Relaxed structures: Fm-3m SnTe(111) on Pnma BaSi2O5(100)

2 cells of SnTe(111) on 1 of BaSi2O5(100), with [1-10] along [001]; the film is strained by +2.2% and −1.3% in the plane and −0.5% along its normal. The learned potential PET-MAD placed the film on the substrate, for up to three pairs of terminations. DFT then relaxed up to 6 Å on each side of the interface, with the rest of the substrate held and the rest of the film rigid, and the same atoms of each slab alone.

The interface (6 Ba, 30 O, 12 Si, 14 Sn and 14 Te atoms), relaxed in r2SCAN+rVV10:
76
Lattice="4.5807 0 0 0 7.658 0 0 0 60.48" pbc="T T F"
Ba 3.262 1.917 7.686
O 1.184 0.407 8.031
O 1.185 3.424 8.034
O 0.204 5.745 9.006
Si 0.653 4.213 9.289
Si 0.653 7.277 9.288
O 3.881 0.405 9.816
O 3.877 3.428 9.815
O 1.588 4.273 10.64
O 1.592 7.214 10.636
Si 2.921 0.359 11.139
Si 2.919 3.472 11.139
O 2.478 1.915 11.419
O 3.498 4.107 12.46
O 3.498 7.38 12.46
Ba 0.996 5.743 13.03
Ba 3.584 1.914 14.205
O 1.083 0.278 14.775
O 1.083 3.551 14.775
O 2.148 5.743 15.797
Si 1.669 4.201 16.091
Si 1.669 7.286 16.091
O 2.99 0.453 16.587
O 2.99 3.376 16.587
O 0.7 4.282 17.407
O 0.7 7.205 17.407
Si 3.959 0.372 17.903
Si 3.959 3.457 17.903
O 4.438 1.914 18.197
O 3.373 4.107 19.219
O 3.373 7.38 19.219
Ba 1.294 5.743 19.789
Ba 3.287 1.914 20.964
O 1.144 3.533 21.531
O 1.225 0.279 21.579
O 0.139 5.754 22.557
Si 0.553 4.193 22.837
Si 0.644 7.279 22.89
O 3.773 3.407 23.289
O 3.913 0.447 23.408
O 1.473 4.23 24.184
O 1.615 7.167 24.211
Si 2.843 3.454 24.634
Si 2.917 0.381 24.704
O 2.392 1.911 24.928
O 3.42 4.211 25.892
O 3.494 7.4 26.04
Ba 0.973 5.676 26.53
Sn 3.605 1.792 27.707
Te 1.339 0.536 29.247
Te 3.56 4.416 29.392
Sn 1.261 3.187 31.085
Sn 3.571 6.926 31.245
Te 3.586 1.9 33.014
Te 1.305 5.737 32.958
Sn 1.294 0.682 34.801
Sn 3.584 4.511 34.801
Te 1.294 3.234 36.622
Te 3.584 7.063 36.622
Sn 3.584 1.958 38.443
Sn 1.294 5.787 38.443
Te 1.294 0.682 40.263
Te 3.584 4.511 40.263
Sn 1.294 3.234 42.084
Sn 3.584 7.063 42.084
Te 3.584 1.958 43.904
Te 1.294 5.787 43.904
Sn 1.294 0.682 45.725
Sn 3.584 4.511 45.725
Te 1.291 3.322 47.529
Te 3.58 7.108 47.579
Sn 1.294 5.826 49.235
Sn 3.585 2 49.563
Te 1.292 0.856 51.228
Te 3.575 4.626 51.286
Sn 1.284 3.321 52.733

The strained slab of Fm-3m SnTe(111) alone (14 Sn and 14 Te atoms), relaxed in r2SCAN+rVV10:
28
Lattice="4.5807 0 0 0 7.658 0 0 0 38.4" pbc="T T F"
Sn 3.556 1.777 6.814
Te 1.264 0.428 8.218
Te 3.556 4.28 8.243
Sn 1.265 3.098 9.919
Sn 3.559 6.921 10.272
Te 3.556 1.789 11.927
Te 1.266 5.607 11.901
Sn 1.266 0.579 13.74
Sn 3.557 4.408 13.74
Te 1.266 3.132 15.56
Te 3.557 6.961 15.56
Sn 3.557 1.855 17.381
Sn 1.266 5.684 17.381
Te 1.266 0.579 19.201
Te 3.557 4.408 19.201
Sn 1.266 3.132 21.022
Sn 3.557 6.961 21.022
Te 3.557 1.855 22.842
Te 1.266 5.684 22.842
Sn 1.266 0.579 24.663
Sn 3.557 4.408 24.663
Te 1.264 3.219 26.468
Te 3.553 7.005 26.517
Sn 1.266 5.723 28.174
Sn 3.557 1.897 28.501
Te 1.265 0.753 30.167
Te 3.548 4.523 30.224
Sn 1.257 3.218 31.671
